Relaxed structures from a DFT study of (3-aminopropyl)triethoxysilane adsorbed on α-cristobalite SiO2(101) with 2.4 OSiMe3 and 2.4 OH per nm²

They can include metastable forms and reference structures, such as a clean host or a free molecule. Learned potentials proposed many of the starting structures, and made any amorphous part.

A slab (C21H71NO67Si37), relaxed in r2SCAN+rVV10 with the first 40 atoms held:
197
Lattice="12.8567 0 0 -2.0524 12.6918 0 0 0 36" pbc="T T F"
H 7.08 2.814 5
H 3.353 5.987 5
H -0.375 9.16 5
H 8.755 12.333 5
H 1.73 0.184 5.474
H 10.859 3.357 5.474
H 7.132 6.53 5.474
H 3.405 9.703 5.474
O 5.86 1.102 6.332
O 2.133 4.275 6.332
O 11.262 7.448 6.332
O 7.535 10.621 6.332
Si 6.589 2.542 6.355
Si 2.862 5.715 6.355
Si -0.866 8.888 6.355
Si 8.264 12.061 6.355
Si 2.254 0.294 6.843
O 9.267 0.518 6.773
Si 11.383 3.467 6.843
O 5.539 3.691 6.773
Si 7.656 6.64 6.843
O 1.812 6.864 6.773
Si 3.929 9.813 6.843
O 10.941 10.037 6.773
O 0 2.816 6.898
O 9.129 5.989 6.898
O 5.402 9.162 6.898
O 1.675 12.335 6.898
Si 5.232 0.017 7.345
O 2.383 1.84 7.29
Si 1.505 3.19 7.345
O 11.512 5.013 7.29
Si 10.634 6.363 7.345
O 7.785 8.186 7.29
Si 6.907 9.536 7.345
O 4.058 11.358 7.29
O 7.806 2.577 7.414
O 4.078 5.75 7.414
O 0.351 8.923 7.414
O 9.48 12.096 7.414
Si 9.104 1.726 7.828
Si 5.374 4.891 7.845
Si 1.649 8.065 7.846
O 10.413 2.67 7.866
O 6.683 5.84 7.865
O 2.953 9.019 7.866
Si 10.776 11.236 7.852
O -0.773 12.186 7.866
O 5.284 0.634 8.836
O 1.574 3.808 8.839
O 10.692 6.989 8.838
O 6.918 10.148 8.855
O 8.865 1.142 9.305
O 5.156 4.283 9.323
O 1.442 7.473 9.332
O 10.561 10.651 9.342
O 0.488 1.882 10.225
O 9.531 5.081 10.171
O 5.791 8.252 10.233
O 2.087 11.43 10.24
Si 4.823 0.205 10.317
Si 1.121 3.367 10.322
Si 10.215 6.542 10.315
Si 6.465 9.712 10.352
O 11.079 0.609 10.63
Si 9.588 1.203 10.739
O 7.325 3.733 10.737
Si 5.83 4.347 10.79
O 3.593 6.922 10.787
Si 2.099 7.514 10.809
O -0.152 10.12 10.789
Si -1.662 10.688 10.83
O 3.724 1.253 10.86
O -0.002 4.39 10.867
O 9.123 7.583 10.879
O 5.397 10.763 10.976
Si 12.54 0.916 11.245
Si 8.822 4.085 11.232
O 6.077 0.247 11.328
O 9.675 2.714 11.32
O 5.931 5.864 11.33
O 11.458 6.531 11.345
Si 5.09 7.262 11.324
Si 1.351 10.433 11.283
O 2.354 3.418 11.363
O 2.144 9.034 11.379
O 7.727 9.732 11.363
O -1.591 12.204 11.404
O 8.713 0.295 11.726
Si 3.616 2.529 11.85
O 4.944 3.445 11.794
Si -0.123 5.673 11.847
O 1.195 6.606 11.788
O 10.309 9.768 11.813
Si 8.976 8.849 11.88
Si 5.31 12.113 11.859
O 12.453 1.582 12.722
O 8.844 4.739 12.719
H 12.154 2.494 12.802
O 5.15 7.879 12.785
O 1.397 11.073 12.786
H 8.272 5.499 12.872
H 1.136 11.994 12.898
H 4.49 8.563 13.233
O 3.4 1.968 13.344
H 7.517 2.358 13.361
O -0.303 5.136 13.354
O 8.766 8.32 13.38
O 5.167 11.878 13.452
H 10.976 7.803 13.807
H -0.139 8.057 13.827
H 2.844 9.872 13.788
H 5.951 1.89 14.013
H 6.479 6.3 13.966
H 9.94 1.258 14.197
C 7.018 1.935 14.235
H 3.453 4.954 14.18
N 3.655 9.404 14.183
H 6.344 9.817 14.186
H 10.714 12.337 14.245
H 8.01 12.198 14.253
C -0.984 7.664 14.405
H -0.819 11.165 14.37
H 4.26 10.136 14.539
Si 7.717 0.258 14.641
H 0.78 3.332 14.551
H 10.371 10.635 14.584
C 9.582 0.368 14.721
H 4.962 4.218 14.714
Si -0.649 5.881 14.811
C 7.11 6.449 14.843
H 2.549 7.768 14.778
Si 7.993 8.09 14.831
C -1.79 11.454 14.78
H 0.876 1.609 14.881
Si 3.118 2.589 14.866
C 3.891 4.283 14.925
H 9.93 4.896 14.891
H 7.797 5.608 14.961
H 7.171 2.638 15.06
C 6.845 9.519 15.105
C 1.287 2.58 15.156
C 3.266 8.459 15.229
H -1.084 8.274 15.304
H 0.845 9.415 15.343
C 10.816 4.871 15.525
H 1.748 5.944 15.483
H 4.147 7.865 15.494
H 7.407 10.374 15.486
H 11.157 3.83 15.568
H 6.442 6.428 15.711
H 1.705 10.883 15.686
H 9.932 0.427 15.755
H 3.64 0.406 15.895
H 3.768 4.748 15.907
H 6.088 9.261 15.851
C 0.791 5.837 15.994
C 3.901 1.447 16.109
H 4.987 1.527 16.133
C 1.409 9.926 16.131
H 3.902 12.05 16.132
H 1.056 2.763 16.208
C 4.96 12.298 16.241
H 9.857 7.235 16.253
C 9.183 8.09 16.262
H 9.782 8.998 16.339
C -1.696 11.731 16.264
H 10.545 5.164 16.54
C 2.647 9.087 16.473
H -0.989 12.542 16.475
H 0.828 4.921 16.582
H 5.488 11.408 16.585
H 0.685 6.676 16.689
H 10.188 12.041 16.659
H 7.093 0.363 17.026
H 3.397 9.704 16.982
O -1.313 10.553 16.977
H 3.522 1.67 17.11
H 8.578 8.017 17.173
H 2.383 8.284 17.167
Si 0.191 10.214 17.5
H 2.613 11.896 18.136
H 11.28 6.711 18.281
O 0.085 8.794 18.298
O 0.618 11.463 18.472
H 11.024 9.059 19.044
C 1.944 11.632 18.965
C 11.662 7.013 19.257
C -0.919 8.499 19.27
H 2.307 10.691 19.398
H -0.282 6.451 19.459
H 3.645 0.97 19.578
C 4.002 0.033 20.008
H 10.918 6.756 20.013
H -0.56 8.819 20.255
H 5.013 0.189 20.39
H 1.298 12.461 20.842

A slab (C21H71NO67Si37), relaxed in r2SCAN+rVV10 with the first 40 atoms held:
197
Lattice="12.8567 0 0 -2.0524 12.6918 0 0 0 36" pbc="T T F"
H 7.08 2.814 5
H 3.353 5.987 5
H -0.375 9.16 5
H 8.755 12.333 5
H 1.73 0.184 5.474
H 10.859 3.357 5.474
H 7.132 6.53 5.474
H 3.405 9.703 5.474
O 5.86 1.102 6.332
O 2.133 4.275 6.332
O 11.262 7.448 6.332
O 7.535 10.621 6.332
Si 6.589 2.542 6.355
Si 2.862 5.715 6.355
Si -0.866 8.888 6.355
Si 8.264 12.061 6.355
Si 2.254 0.294 6.843
O 9.267 0.518 6.773
Si 11.383 3.467 6.843
O 5.539 3.691 6.773
Si 7.656 6.64 6.843
O 1.812 6.864 6.773
Si 3.929 9.813 6.843
O 10.941 10.037 6.773
O 0 2.816 6.898
O 9.129 5.989 6.898
O 5.402 9.162 6.898
O 1.675 12.335 6.898
Si 5.232 0.017 7.345
O 2.383 1.84 7.29
Si 1.505 3.19 7.345
O 11.512 5.013 7.29
Si 10.634 6.363 7.345
O 7.785 8.186 7.29
Si 6.907 9.536 7.345
O 4.058 11.358 7.29
O 7.806 2.577 7.414
O 4.078 5.75 7.414
O 0.351 8.923 7.414
O 9.48 12.096 7.414
Si 9.103 1.725 7.829
Si 5.374 4.891 7.846
Si 1.648 8.064 7.847
O 10.413 2.669 7.866
O 6.683 5.839 7.865
O 2.953 9.018 7.866
Si 10.776 11.235 7.852
O -0.772 12.186 7.866
O 5.281 0.628 8.838
O 1.58 3.807 8.839
O 10.693 6.989 8.837
O 6.918 10.143 8.856
O 8.865 1.141 9.305
O 5.152 4.287 9.325
O 1.435 7.473 9.333
O 10.557 10.649 9.342
O 0.498 1.87 10.218
O 9.534 5.074 10.162
O 5.793 8.245 10.243
Si 4.824 0.197 10.321
Si 1.125 3.357 10.318
Si 10.216 6.535 10.312
O 2.095 11.419 10.253
Si 6.466 9.706 10.354
O 11.08 0.614 10.63
Si 9.586 1.201 10.74
O 7.322 3.739 10.731
Si 5.825 4.347 10.792
O 3.588 6.921 10.779
Si 2.091 7.506 10.81
O -0.154 10.12 10.784
Si -1.665 10.683 10.83
O 3.722 1.244 10.861
O -0.006 4.374 10.855
O 9.123 7.574 10.881
O 5.396 10.757 10.973
Si 12.543 0.914 11.244
Si 8.819 4.085 11.226
O 6.082 0.245 11.328
O 9.666 2.711 11.324
O 5.919 5.861 11.344
O 11.459 6.518 11.343
Si 5.079 7.259 11.329
Si 1.346 10.425 11.291
O 2.355 3.411 11.362
O 2.131 9.021 11.392
O 7.73 9.726 11.364
O -1.597 12.197 11.408
O 8.715 0.286 11.725
Si 3.616 2.52 11.849
O 4.945 3.435 11.792
Si -0.125 5.653 11.84
O 1.194 6.585 11.784
O 10.31 9.758 11.813
Si 8.976 8.84 11.881
Si 5.311 12.105 11.858
O 12.465 1.584 12.719
O 8.842 4.748 12.708
H 12.183 2.502 12.8
O 5.124 7.877 12.792
O 1.382 11.06 12.796
H 8.27 5.509 12.857
H 1.104 11.976 12.911
H 4.466 8.552 13.241
O 3.403 1.958 13.342
O -0.305 5.098 13.341
H 7.571 2.342 13.382
O 8.761 8.307 13.379
O 5.169 11.86 13.449
H 10.961 7.754 13.813
H -0.154 8.01 13.842
H 2.812 9.871 13.834
H 6.475 6.269 13.944
H 5.999 1.883 14.029
H 9.986 1.201 14.215
H 3.464 4.925 14.23
N 3.621 9.392 14.219
H 6.325 9.783 14.197
H 8.017 12.14 14.191
H 10.85 12.276 14.171
C 7.067 1.915 14.252
H -0.923 10.879 14.31
C -1 7.61 14.413
Si 7.747 0.225 14.641
H 0.794 3.282 14.59
H 4.233 10.113 14.586
C 9.615 0.298 14.704
H 10.217 10.706 14.678
H 4.972 4.183 14.759
H 9.929 4.818 14.838
Si -0.662 5.825 14.805
C 7.102 6.417 14.824
H 2.518 7.742 14.782
Si 7.985 8.059 14.825
C -1.785 11.382 14.755
H 0.895 1.556 14.888
Si 3.136 2.547 14.877
H 7.788 5.574 14.943
C 3.901 4.243 14.966
H 7.226 2.606 15.085
C 6.831 9.48 15.112
C 1.306 2.522 15.179
C 3.232 8.428 15.248
H -1.104 8.209 15.319
H 0.818 9.375 15.362
C 10.799 4.804 15.494
H 1.731 5.895 15.482
H 4.114 7.831 15.502
H 7.39 10.335 15.5
H 11.148 3.768 15.554
H 9.979 0.301 15.735
H 6.43 6.395 15.688
H 3.792 0.343 15.765
H 1.633 10.841 15.816
H 6.079 9.21 15.858
H 3.773 4.691 15.955
C 0.775 5.77 15.989
C 3.947 1.379 16.079
H 3.931 12.03 16.137
H 5.021 1.543 16.164
H 1.079 2.685 16.235
C 1.354 9.85 16.192
C -1.523 11.738 16.201
C 4.992 12.266 16.241
H 9.842 7.194 16.262
C 9.168 8.048 16.263
H 9.765 8.958 16.345
H -0.647 12.392 16.294
H 10.496 5.102 16.499
C 2.607 9.022 16.507
H 0.818 4.843 16.559
H 5.512 11.37 16.581
H 10.485 12.282 16.627
H 0.656 6.594 16.699
H 7.135 0.327 17.028
H 3.349 9.638 17.029
O -1.34 10.555 16.983
H 3.509 1.483 17.075
H 8.553 7.977 17.167
H 2.36 8.194 17.179
Si 0.093 10.024 17.543
O -0.148 8.515 18.122
H 3.049 11.908 18.306
H 11.38 6.23 18.372
O 0.53 11.056 18.737
H 10.754 8.604 18.793
C -1.131 8.216 19.115
C 11.664 6.719 19.305
C 2.704 11.914 19.341
H 2.101 9.844 19.375
H 4.33 0.205 19.551
H -0.221 6.33 19.613
C 1.67 10.835 19.566
H 3.567 11.763 19.993
H 10.927 6.462 20.068
H -0.862 8.716 20.053
H 1.328 10.842 20.606

A slab (C21H71NO67Si37), relaxed in r2SCAN+rVV10 with the first 40 atoms held:
197
Lattice="12.8567 0 0 -2.0524 12.6918 0 0 0 36" pbc="T T F"
H 7.08 2.814 5
H 3.353 5.987 5
H -0.375 9.16 5
H 8.755 12.333 5
H 1.73 0.184 5.474
H 10.859 3.357 5.474
H 7.132 6.53 5.474
H 3.405 9.703 5.474
O 5.86 1.102 6.332
O 2.133 4.275 6.332
O 11.262 7.448 6.332
O 7.535 10.621 6.332
Si 6.589 2.542 6.355
Si 2.862 5.715 6.355
Si -0.866 8.888 6.355
Si 8.264 12.061 6.355
Si 2.254 0.294 6.843
O 9.267 0.518 6.773
Si 11.383 3.467 6.843
O 5.539 3.691 6.773
Si 7.656 6.64 6.843
O 1.812 6.864 6.773
Si 3.929 9.813 6.843
O 10.941 10.037 6.773
O 0 2.816 6.898
O 9.129 5.989 6.898
O 5.402 9.162 6.898
O 1.675 12.335 6.898
Si 5.232 0.017 7.345
O 2.383 1.84 7.29
Si 1.505 3.19 7.345
O 11.512 5.013 7.29
Si 10.634 6.363 7.345
O 7.785 8.186 7.29
Si 6.907 9.536 7.345
O 4.058 11.358 7.29
O 7.806 2.577 7.414
O 4.078 5.75 7.414
O 0.351 8.923 7.414
O 9.48 12.096 7.414
Si 9.104 1.725 7.83
Si 5.374 4.892 7.844
Si 1.649 8.064 7.847
O 10.413 2.669 7.866
O 6.683 5.84 7.865
O 2.953 9.018 7.866
Si 10.776 11.235 7.851
O -0.773 12.186 7.867
O 5.279 0.629 8.838
O 1.578 3.81 8.837
O 10.693 6.991 8.837
O 6.918 10.143 8.857
O 8.869 1.141 9.308
O 5.151 4.29 9.323
O 1.44 7.472 9.334
O 10.557 10.649 9.341
O 0.513 1.865 10.219
O 9.555 5.071 10.166
Si 4.837 0.19 10.323
Si 1.135 3.354 10.318
Si 10.231 6.534 10.316
O 5.814 8.239 10.251
O 2.117 11.407 10.255
Si 6.48 9.704 10.357
O 11.091 0.618 10.624
Si 9.595 1.199 10.741
O 7.334 3.741 10.706
Si 5.836 4.343 10.784
O 3.602 6.923 10.77
Si 2.103 7.501 10.808
O -0.142 10.12 10.764
Si -1.654 10.681 10.824
O 3.728 1.224 10.876
O 0.004 4.363 10.868
O 9.138 7.567 10.898
O 5.409 10.748 10.987
Si 12.554 0.911 11.242
Si 8.825 4.083 11.221
O 6.102 0.245 11.318
O 9.669 2.708 11.329
O 2.376 3.41 11.349
O 5.926 5.853 11.349
O 11.481 6.52 11.338
Si 5.091 7.255 11.332
Si 1.354 10.418 11.287
O 2.136 9.013 11.395
O 7.751 9.729 11.357
O -1.587 12.194 11.404
O 8.733 0.276 11.728
Si 3.631 2.516 11.845
O 4.967 3.418 11.78
Si -0.111 5.649 11.845
O 1.216 6.571 11.784
O 10.331 9.754 11.814
Si 8.992 8.843 11.887
Si 5.324 12.103 11.862
O 12.476 1.575 12.72
O 8.828 4.748 12.703
H 12.181 2.488 12.804
H 8.256 5.511 12.841
O 5.13 7.869 12.796
O 1.375 11.052 12.792
H 1.08 11.962 12.908
H 4.475 8.554 13.24
O 3.415 1.979 13.347
H 7.588 2.33 13.347
O -0.295 5.105 13.348
O 8.774 8.328 13.39
O 5.167 11.869 13.453
H 10.985 7.786 13.807
H -0.125 8.012 13.841
H 2.834 9.896 13.819
H 5.999 1.914 13.979
H 6.492 6.313 13.991
H 3.323 5.018 14.063
H -1.93 12.212 14.133
C 7.063 1.932 14.218
N 3.631 9.4 14.208
H 6.336 9.797 14.199
H 7.995 12.182 14.196
H 9.96 1.24 14.302
C -0.98 7.625 14.409
H -1.061 10.684 14.361
H 4.889 4.363 14.543
Si 7.718 0.243 14.648
H 0.765 3.295 14.593
H 4.247 10.107 14.595
C 9.586 0.314 14.745
H 2.487 7.767 14.739
Si 3.14 2.661 14.842
C 3.828 4.391 14.804
H 9.926 4.827 14.792
Si -0.668 5.837 14.807
Si 8.011 8.096 14.845
C -1.787 11.367 14.808
H 0.948 1.573 14.866
C 7.138 6.45 14.86
H 10.118 10.838 14.892
H 7.223 2.642 15.036
H 7.829 5.609 14.951
C 6.838 9.505 15.12
C 1.317 2.553 15.169
C 3.21 8.431 15.222
H -1.073 8.218 15.319
H 0.813 9.462 15.327
C 10.776 4.827 15.475
H 1.706 5.96 15.538
H 4.077 7.813 15.477
H 7.376 10.369 15.512
H 11.125 3.792 15.565
H 6.487 6.417 15.739
H 9.941 0.268 15.778
H 3.735 4.881 15.776
H 1.662 10.885 15.837
H 3.851 0.567 15.934
H 6.081 9.223 15.857
C 0.745 5.779 16.017
C 4.025 1.631 16.116
H 5.101 1.797 16.124
H 3.864 12.089 16.133
H -0.362 12.367 16.079
H 1.09 2.691 16.228
C 1.357 9.888 16.177
C -1.327 11.849 16.166
C 4.93 12.298 16.24
H 9.888 7.269 16.282
C 9.203 8.115 16.276
H 9.792 9.031 16.346
H 10.443 5.143 16.465
C 2.589 9.024 16.482
H 0.809 4.835 16.556
H 5.426 11.386 16.576
H 10.818 12.571 16.578
H 0.577 6.575 16.75
H 7.092 0.352 17.033
H 3.336 9.616 17.021
H 3.638 1.861 17.111
H 2.32 8.194 17.145
O -1.23 10.772 17.096
H 8.595 8.049 17.185
Si 0.137 10.007 17.568
O -0.294 8.495 17.994
H 1.971 12.168 18.109
H 11.178 6.26 18.355
H 1.751 0.462 18.481
H 10.702 8.653 18.878
O 0.787 10.665 18.917
C 1.407 11.94 19.022
C -1.172 8.217 19.087
C 2.449 0.34 19.311
C 11.578 6.721 19.26
H 2.957 1.292 19.478
H -0.298 6.286 19.461
H 2.131 11.87 19.838
H -0.777 8.685 19.995
H 10.913 6.481 20.092
H 1.875 0.094 20.205

A slab (C21H71NO67Si37), relaxed in r2SCAN+rVV10 with the first 40 atoms held:
197
Lattice="12.8567 0 0 -2.0524 12.6918 0 0 0 36" pbc="T T F"
H 7.08 2.814 5
H 3.353 5.987 5
H -0.375 9.16 5
H 8.755 12.333 5
H 1.73 0.184 5.474
H 10.859 3.357 5.474
H 7.132 6.53 5.474
H 3.405 9.703 5.474
O 5.86 1.102 6.332
O 2.133 4.275 6.332
O 11.262 7.448 6.332
O 7.535 10.621 6.332
Si 6.589 2.542 6.355
Si 2.862 5.715 6.355
Si -0.866 8.888 6.355
Si 8.264 12.061 6.355
Si 2.254 0.294 6.843
O 9.267 0.518 6.773
Si 11.383 3.467 6.843
O 5.539 3.691 6.773
Si 7.656 6.64 6.843
O 1.812 6.864 6.773
Si 3.929 9.813 6.843
O 10.941 10.037 6.773
O 0 2.816 6.898
O 9.129 5.989 6.898
O 5.402 9.162 6.898
O 1.675 12.335 6.898
Si 5.232 0.017 7.345
O 2.383 1.84 7.29
Si 1.505 3.19 7.345
O 11.512 5.013 7.29
Si 10.634 6.363 7.345
O 7.785 8.186 7.29
Si 6.907 9.536 7.345
O 4.058 11.358 7.29
O 7.806 2.577 7.414
O 4.078 5.75 7.414
O 0.351 8.923 7.414
O 9.48 12.096 7.414
Si 9.104 1.724 7.832
Si 5.378 4.893 7.843
Si 1.647 8.065 7.838
O 10.411 2.673 7.866
O 6.682 5.848 7.865
O 2.956 9.012 7.865
Si 10.78 11.232 7.855
O -0.778 12.195 7.866
O 5.256 0.644 8.833
O 1.529 3.805 8.849
O 10.673 7.013 8.826
O 6.916 10.164 8.843
O 8.894 1.125 9.309
O 5.202 4.295 9.331
O 1.425 7.443 9.308
O 10.615 10.608 9.339
O 9.696 5.052 10.222
O 2.164 11.395 10.245
Si 4.857 0.18 10.331
O 0.542 1.894 10.33
Si 10.3 6.55 10.325
O 5.902 8.218 10.252
Si 6.524 9.707 10.344
Si 1.175 3.38 10.368
O 11.139 0.591 10.616
O 3.665 6.878 10.598
Si 9.635 1.154 10.737
O 7.433 3.797 10.698
Si 2.18 7.501 10.732
Si 5.911 4.325 10.781
O -0.062 10.065 10.8
Si -1.568 10.636 10.814
O 3.767 1.203 10.939
O 0.083 4.383 11.018
O 9.182 7.529 10.96
O 5.43 10.693 11.013
Si 8.929 4.063 11.249
Si 5.11 7.208 11.239
O 6.179 0.252 11.253
Si 12.592 0.86 11.272
O 9.716 2.657 11.337
O 2.487 3.446 11.305
O 11.606 6.62 11.266
O 2.305 9.01 11.275
O 7.826 9.751 11.292
Si 1.451 10.395 11.316
O 5.947 5.833 11.384
O -1.523 12.156 11.368
O 8.791 0.208 11.72
O 5.077 3.364 11.762
O 1.341 6.606 11.778
O 10.39 9.733 11.818
Si 5.349 12.081 11.85
Si 3.698 2.522 11.86
Si -0.027 5.756 11.87
Si 9.03 8.855 11.882
O 4.996 7.829 12.736
O 12.491 1.394 12.808
O 8.964 4.679 12.751
H 4.536 8.67 12.828
O 1.518 10.996 12.79
H 8.452 5.476 12.914
H 12.098 2.257 12.968
H 0.671 11.296 13.285
O 3.451 2.124 13.402
H 7.716 2.224 13.397
O -0.283 5.426 13.423
O 8.719 8.416 13.393
O 5.141 11.815 13.421
H 3.325 5.256 13.655
H -0.142 8.498 13.751
H 6.037 1.959 13.87
H 6.661 6.129 13.893
H 10.99 8.127 13.886
H -0.845 12.65 13.999
H 4.908 4.639 14.132
H 6.286 9.902 14.128
H 9.922 0.321 14.21
C 7.071 1.88 14.209
H -1.312 11.096 14.195
N -0.514 11.721 14.246
H 0.822 3.66 14.377
C 3.867 4.731 14.447
C -0.908 8.054 14.395
Si 7.518 0.14 14.704
Si 3.179 3.032 14.769
Si -0.425 6.309 14.826
C 7.247 6.353 14.788
Si 7.88 8.104 14.792
H 0.945 1.998 14.928
H 8.024 5.597 14.915
H 7.216 2.576 15.04
C 6.463 9.289 15.01
C 9.338 0.111 15.11
C 1.343 3.002 15.073
H 1.954 6.916 15.102
H 5.537 8.751 15.226
H 10.225 5.317 15.34
H 3.845 5.362 15.337
H -0.965 8.661 15.303
H 7.626 11.853 15.523
H 1.07 12.221 15.473
H 6.561 6.247 15.634
C 0.119 11.69 15.566
C 1.193 6.456 15.736
H 9.581 0.888 15.841
C 11.195 5.354 15.84
H 6.67 9.962 15.844
H 0.369 10.646 15.78
H 3.361 12.17 15.768
H 11.546 4.323 15.94
H 10.245 11.609 15.948
H 5.134 2.268 16.108
H 1.092 3.311 16.09
H 1.583 5.512 16.11
C 4.4 12.216 16.101
C 4.053 2.298 16.242
H 9.884 7.665 16.223
C 9.026 8.333 16.238
H 9.381 9.363 16.281
H 4.695 11.211 16.408
H 1.2 0.655 16.541
H 3.713 1.291 16.487
H 1.038 7.118 16.595
C -0.7 12.277 16.713
H 11.057 5.761 16.844
C 10.806 11.589 16.892
H 6.497 0.179 16.975
H 3.841 2.931 17.11
H 10.95 10.53 17.136
H 8.466 8.152 17.16
H -0.112 12.2 17.635
O 11.461 1.202 17.715
H 10.312 2.85 18.044
H -0.145 3.54 18.069
H 6.096 10.025 18.098
Si 9.688 12.35 18.148
O 8.349 11.406 18.152
H 6.594 12.478 18.26
C 11.06 2.261 18.583
C 7.152 11.741 18.849
C 12.246 3.12 18.962
C 6.327 10.492 19.056
H -0.834 10.337 19.409
H 10.585 1.858 19.485
H 0.13 2.526 19.499
H 11.927 3.946 19.602
H 5.387 10.734 19.556
H 6.871 9.77 19.667
O 10.289 12.436 19.674
H 7.393 12.2 19.818
H 9.688 10.545 20.282
C -1.02 10.719 20.415
C 10.443 11.303 20.525
H -0.271 11.479 20.638
H -0.898 9.893 21.119
H 10.254 11.643 21.547

A slab (C12H48O64Si36), relaxed in r2SCAN+rVV10 with the first 40 atoms held:
160
Lattice="12.8567 0 0 -2.0524 12.6918 0 0 0 29" pbc="T T F"
H 7.08 2.814 5
H 3.353 5.987 5
H -0.375 9.16 5
H 8.755 12.333 5
H 1.73 0.184 5.474
H 10.859 3.357 5.474
H 7.132 6.53 5.474
H 3.405 9.703 5.474
O 5.86 1.102 6.332
O 2.133 4.275 6.332
O 11.262 7.448 6.332
O 7.535 10.621 6.332
Si 6.589 2.542 6.355
Si 2.862 5.715 6.355
Si -0.866 8.888 6.355
Si 8.264 12.061 6.355
Si 2.254 0.294 6.843
O 9.267 0.518 6.773
Si 11.383 3.467 6.843
O 5.539 3.691 6.773
Si 7.656 6.64 6.843
O 1.812 6.864 6.773
Si 3.929 9.813 6.843
O 10.941 10.037 6.773
O 0 2.816 6.898
O 9.129 5.989 6.898
O 5.402 9.162 6.898
O 1.675 12.335 6.898
Si 5.232 0.017 7.345
O 2.383 1.84 7.29
Si 1.505 3.19 7.345
O 11.512 5.013 7.29
Si 10.634 6.363 7.345
O 7.785 8.186 7.29
Si 6.907 9.536 7.345
O 4.058 11.358 7.29
O 7.806 2.577 7.414
O 4.078 5.75 7.414
O 0.351 8.923 7.414
O 9.48 12.096 7.414
Si 9.104 1.722 7.834
Si 5.377 4.891 7.847
Si 1.649 8.069 7.84
O 10.411 2.671 7.866
O 6.681 5.845 7.866
O 2.957 9.016 7.865
Si 10.778 11.235 7.854
O -0.774 12.19 7.865
O 5.28 0.634 8.836
O 1.523 3.801 8.85
O 10.677 7.001 8.828
O 6.934 10.151 8.847
O 8.88 1.123 9.309
O 5.181 4.295 9.334
O 1.431 7.485 9.324
O 10.586 10.64 9.344
O 9.604 5.069 10.214
O 2.118 11.408 10.239
Si 4.837 0.187 10.321
O 0.487 1.887 10.298
Si 10.246 6.551 10.316
O 5.871 8.227 10.261
Si 6.506 9.712 10.342
Si 1.121 3.371 10.357
O 11.094 0.576 10.649
Si 9.598 1.163 10.749
O 7.373 3.765 10.736
O 3.63 6.934 10.677
Si 5.861 4.324 10.8
Si 2.134 7.526 10.775
O -0.112 10.097 10.79
Si -1.621 10.669 10.829
O 3.731 1.218 10.881
O 9.135 7.567 10.896
O 5.398 10.724 10.946
O 0.02 4.379 10.981
O 6.109 0.234 11.312
Si 12.548 0.883 11.291
O 9.687 2.673 11.328
O 2.412 3.43 11.326
Si 8.874 4.067 11.258
O 11.529 6.596 11.29
Si 5.102 7.227 11.275
O 7.77 9.757 11.341
Si 1.388 10.424 11.304
O 5.913 5.834 11.388
O 2.208 9.03 11.374
O -1.555 12.181 11.405
O 8.725 0.246 11.736
Si 3.637 2.512 11.847
O 4.996 3.385 11.782
O 1.274 6.596 11.762
O 10.344 9.747 11.809
Si 5.315 12.067 11.85
Si -0.088 5.734 11.864
Si 8.999 8.853 11.875
O 12.444 1.488 12.792
O 8.917 4.677 12.759
O 5.05 7.832 12.781
O 1.428 11.061 12.796
H 12.066 2.365 12.905
H 8.458 5.506 12.926
H 4.666 8.705 12.908
H 1.081 11.95 12.924
O 3.391 1.993 13.349
O -0.309 5.395 13.419
O 8.728 8.334 13.364
O 5.141 11.704 13.405
H 0.004 8.478 13.464
H 7.661 2.151 13.617
H 11.165 8.193 13.851
H 5.977 1.745 13.951
H 3.838 4.968 14.152
C -0.678 8.121 14.241
H 9.898 0.38 14.262
H 6.824 6.064 14.348
H 6.405 9.889 14.308
C 6.99 1.704 14.355
H 0.917 3.602 14.405
H 2.233 6.808 14.586
H 5.226 4.014 14.673
Si 5.461 12.65 14.748
Si -0.199 6.399 14.753
Si 3.178 2.672 14.857
C 4.181 4.243 14.895
Si 8.073 8.128 14.873
H 0.843 1.96 15.042
H 8.4 5.626 15.047
C 1.359 2.918 15.13
C 7.581 6.345 15.088
H -0.59 8.814 15.081
C 6.55 9.168 15.111
C 7.289 12.671 15.113
H 7.028 2.338 15.246
H 5.657 8.543 15.16
H 7.696 11.688 15.348
C 1.551 6.49 15.378
H 10.511 5.591 15.682
H 1.912 5.546 15.781
H 3.428 11.793 15.842
H 4.144 4.731 15.871
H 3.351 0.479 15.984
H 9.537 0.633 15.968
C 11.545 5.629 16.029
H 6.628 9.721 16.048
H 9.664 9.673 15.96
H 4.872 1.366 16.126
C 3.788 1.469 16.133
H 1.171 3.313 16.131
H 7.105 6.238 16.068
H 10.222 8.009 16.142
C 9.338 8.644 16.137
C 4.473 11.903 16.135
H 11.864 4.601 16.219
H 1.604 7.238 16.175
H 4.848 10.912 16.391
H 11.568 6.169 16.978
H 4.508 12.52 17.035
H 3.493 1.81 17.129
H 8.889 8.605 17.133

The free adsorbate (C9H23NO3Si), relaxed in r2SCAN+rVV10:
37
C9H23NO3Si
N 3.117 -0.732 -3.212
C 2.778 -1.676 -2.152
C 1.893 -1.144 -1.021
C 0.515 -0.672 -1.493
Si -0.627 -0.118 -0.145
O -2.103 0.268 -0.715
C -2.629 1.579 -0.901
C -1.993 2.276 -2.085
O -0.749 -1.385 0.879
C -1.62 -1.375 2.009
C -1.452 -2.666 2.774
O -0.102 1.221 0.645
C 0.965 1.246 1.588
C 0.634 2.219 2.697
H 3.562 0.09 -2.818
H 2.278 -0.409 -3.679
H 2.281 -2.532 -2.62
H 3.714 -2.052 -1.729
H 1.773 -1.931 -0.269
H 2.42 -0.32 -0.524
H 0.014 -1.482 -2.039
H 0.615 0.156 -2.204
H -3.703 1.46 -1.059
H -2.482 2.166 0.01
H -2.111 1.68 -2.991
H -0.928 2.44 -1.908
H -2.46 3.249 -2.249
H -2.654 -1.257 1.668
H -1.384 -0.516 2.651
H -0.423 -2.777 3.117
H -1.695 -3.518 2.137
H -2.112 -2.683 3.643
H 1.135 0.242 1.994
H 1.883 1.555 1.076
H 0.466 3.216 2.289
H 1.454 2.272 3.416
H -0.269 1.908 3.224
